Relaxed surfaces of MnMg3Te4 (I-42m)

Miller indices refer to the conventional cell with roughly a = 6.4 Å, c = 12.9 Å. A slab's termination, or an adsorbate's site, needn't be the most stable one. Unless it was free, the lattice is the bulk crystal's, which may come from another functional.

A (110) slab (18 Mg, 6 Mn and 24 Te atoms), relaxed in r2SCAN with the first 16 atoms held:
48
Lattice="7.8808 0 0 2.6243 14.8592 0 0 0 25.7263" pbc="T T F"
Mn 0 0 11.709
Te 2.592 0.913 11.709
Mg 2.626 3.715 11.709
Te 5.256 4.682 11.709
Mn 5.253 7.43 11.709
Te 7.844 8.343 11.709
Mg 7.879 11.144 11.709
Te 2.628 12.111 11.709
Mg 3.94 0 13.984
Te 6.583 0.917 13.951
Mg 6.567 3.715 13.984
Te 1.329 4.632 14.017
Mg 1.312 7.43 13.984
Te 3.955 8.347 13.951
Mg 3.938 11.144 13.984
Te 6.581 12.062 14.017
Te 2.726 0.898 6.994
Te 5.32 4.564 6.993
Te 7.978 8.328 6.994
Te 2.691 11.993 6.993
Mn 2.992 3.46 7.706
Mg 5.605 7.183 7.696
Mn 8.245 10.89 7.706
Mg 2.976 14.613 7.696
Mg 3.898 0.035 9.354
Mg 6.522 3.745 9.354
Te 1.294 4.658 9.435
Mg 9.151 7.464 9.354
Mg 3.893 11.175 9.354
Te 6.547 12.088 9.435
Te 6.546 0.945 9.507
Te 3.917 8.375 9.507
Te 2.609 0.987 16.239
Te 5.192 4.64 16.238
Te 7.862 8.416 16.239
Te 2.564 12.07 16.238
Mg 7.853 0.019 16.329
Mn 2.579 3.748 16.337
Mg 5.225 7.449 16.329
Mn 7.831 11.177 16.337
Mg 6.933 3.446 18.001
Mg 1.688 7.174 18.001
Mg 4.304 10.875 18.001
Mg 6.94 14.603 18.001
Te 6.696 0.837 18.71
Te 1.446 4.549 18.673
Te 4.068 8.267 18.71
Te 6.698 11.979 18.673

A (102) slab (30 Mg, 10 Mn and 40 Te atoms), relaxed in r2SCAN:
80
Lattice="12.8677 0 0 6.4338 18.1994 0 0 0 23.4804" pbc="T T F"
Te 4.909 0.007 7.032
Te 11.343 0.007 7.032
Te 4.831 4.58 7.034
Te 11.264 4.58 7.034
Te 4.848 9.068 7.03
Te 11.282 9.068 7.03
Te 4.857 13.642 7.003
Te 11.291 13.642 7.003
Mg 3.565 2.269 7.719
Mg 9.999 2.269 7.719
Mn 3.579 6.83 7.74
Mn 10.013 6.83 7.74
Mg 9.993 11.365 7.722
Mg 16.427 11.365 7.722
Mg 10.009 15.933 7.71
Mg 16.443 15.933 7.71
Mn 6.273 0.002 9.383
Mn 12.707 0.002 9.383
Mg 6.292 4.549 9.39
Mg 12.726 4.549 9.39
Mg 6.29 9.09 9.398
Mg 12.723 9.09 9.398
Mg 6.296 13.653 9.37
Mg 12.73 13.653 9.37
Te 1.452 2.239 9.474
Te 7.886 2.239 9.474
Te 7.933 6.819 9.465
Te 14.367 6.819 9.465
Te 7.924 11.373 9.525
Te 14.358 11.373 9.525
Te 7.888 15.965 9.463
Te 14.322 15.965 9.463
Te 4.753 0.001 11.709
Te 11.187 0.001 11.709
Mg 3.088 2.274 11.741
Mg 9.522 2.274 11.741
Mn 9.548 11.375 11.739
Mn 15.981 11.375 11.739
Te 11.146 13.625 11.724
Te 17.58 13.625 11.724
Mg 9.528 15.927 11.727
Mg 15.962 15.927 11.727
Te 4.753 4.548 11.774
Te 11.187 4.548 11.774
Mg 3.095 6.82 11.752
Mg 9.529 6.82 11.752
Te 4.711 9.124 11.754
Te 11.145 9.124 11.754
Te 1.453 2.311 14.009
Te 7.886 2.311 14.009
Te 7.889 6.784 14.017
Te 14.323 6.784 14.017
Te 7.924 11.376 13.952
Te 14.358 11.376 13.952
Te 7.932 15.929 14.014
Te 14.366 15.929 14.014
Mg 6.292 0.001 14.092
Mg 12.726 0.001 14.092
Mn 6.273 4.548 14.1
Mn 12.707 4.548 14.1
Mg 6.296 9.095 14.107
Mg 12.729 9.095 14.107
Mg 6.289 13.657 14.08
Mg 12.723 13.657 14.08
Mn 10.013 15.921 15.736
Mn 16.447 15.921 15.736
Mg 3.566 2.28 15.764
Mg 9.999 2.28 15.764
Mg 3.576 6.815 15.771
Mg 10.01 6.815 15.771
Mg 9.993 11.384 15.757
Mg 16.426 11.384 15.757
Te 4.847 13.681 16.448
Te 11.281 13.681 16.448
Te 11.265 18.168 16.449
Te 17.699 18.168 16.449
Te 4.91 4.543 16.45
Te 11.344 4.543 16.45
Te 4.858 9.108 16.474
Te 11.291 9.108 16.474

A (103) slab (24 Mg, 8 Mn and 32 Te atoms), relaxed in r2SCAN with the first 26 atoms held:
64
Lattice="12.0372 0 0 3.4388 12.3996 0 0 0 28.5973" pbc="T T F"
Mg 4.301 5.484 11.622
Mg 6.02 11.684 11.622
Te 6.056 3.352 12.071
Te 7.775 9.552 12.071
Mn 8.6 4.292 12.514
Mn 10.319 10.491 12.514
Te 10.297 2.176 12.957
Te 12.016 8.376 12.957
Mg 0.862 3.099 13.406
Mg 2.581 9.299 13.406
Te 2.567 0.933 13.882
Te 4.287 7.133 13.882
Mg 5.161 1.907 14.299
Mg 6.88 8.107 14.299
Te 8.602 5.936 14.716
Te 10.321 12.136 14.716
Mg 9.46 0.715 15.191
Mg 11.18 6.915 15.191
Te 12.935 4.783 15.641
Te 14.654 10.983 15.641
Mn 3.441 5.722 16.083
Mn 5.161 11.922 16.083
Te 5.138 3.607 16.526
Te 6.858 9.806 16.526
Mg 7.741 4.53 16.976
Mg 9.46 10.73 16.976
Te 6.669 2.439 7.319
Te 8.682 9.649 7.608
Te 11.039 1.67 8.296
Mg 9.171 12.319 8.334
Te 12.977 7.71 8.354
Mg 8.908 3.347 8.624
Mg 11.14 9.639 8.726
Te 5.187 6.607 9.241
Te 3.294 0.914 9.411
Mn 1.198 2.573 9.408
Mg 5.173 3.042 9.464
Mn 3.23 8.427 9.498
Mg 7.66 8 9.677
Te 9.306 5.654 10.205
Te 11.173 11.883 10.354
Mg 10.335 0.432 10.679
Mg 11.928 6.627 10.686
Te 3.467 10.633 11.098
Te 1.689 4.538 11.183
Te 9.498 2.385 17.426
Te 11.102 8.5 17.489
Mg 12.077 3.36 17.936
Mg 13.754 9.373 17.892
Te 1.68 1.129 18.262
Te 3.548 7.258 18.388
Mg 6.192 8.397 18.924
Mn 8.854 0.407 19.137
Mn 10.225 6.508 19.146
Te 6.203 0.146 19.156
Mg 5.706 2.948 19.153
Te 7.6 5.931 19.37
Mg 4.072 11.518 19.861
Mg 2.608 5.134 19.995
Mg 3.631 0.517 20.267
Te 11.944 4.819 20.273
Te 13.552 10.808 20.279
Te 6.205 10.335 20.996
Te 4.07 3.18 21.269
